Relaxed point defects in IrAl (Pm-3m)

Each is one defect in a periodic cell, named by the atoms that it adds and removes. Nearby atoms may have rearranged, and its site needn't be the most stable one. Unless it was free, the lattice is the bulk crystal's, which may come from another functional.

One interstitial H atom (Al16HIr16, net moment 1.1 μB), relaxed in r2SCAN with the lattice free:
33
Lattice="5.9241 5.9241 0.0001 0 5.9241 6.1824 5.9241 -5.9241 -0.0001" pbc="T T T"
Ir 5.935 2.954 0.044
H 5.935 -2.97 1.54
Al 4.442 -1.477 1.54
Al 7.427 -1.477 1.54
Al 1.503 1.462 1.54
Al 4.454 1.474 1.54
Al 7.415 1.474 1.54
Al 10.366 1.462 1.54
Al 4.454 4.435 1.54
Al 7.415 4.435 1.54
Ir 5.935 2.954 3.036
Ir 2.972 -0.008 3.085
Ir 5.935 -0.027 3.086
Ir 2.953 2.954 3.086
Ir 8.916 2.954 3.086
Ir 2.972 5.916 3.085
Ir 5.935 5.935 3.086
Ir 5.935 8.878 3.25
Al 4.447 1.466 4.599
Al 7.423 1.466 4.599
Al 4.447 4.442 4.599
Al 7.423 4.442 4.599
Al 1.498 4.442 4.664
Al 10.371 4.442 4.663
Al 4.447 7.39 4.664
Al 7.423 7.39 4.664
Ir 5.935 2.954 6.012
Ir 5.935 0.011 6.176
Ir 2.992 2.954 6.176
Ir 8.878 2.954 6.176
Ir 2.972 5.916 6.177
Ir 5.935 5.897 6.176
Ir 8.897 5.916 6.177
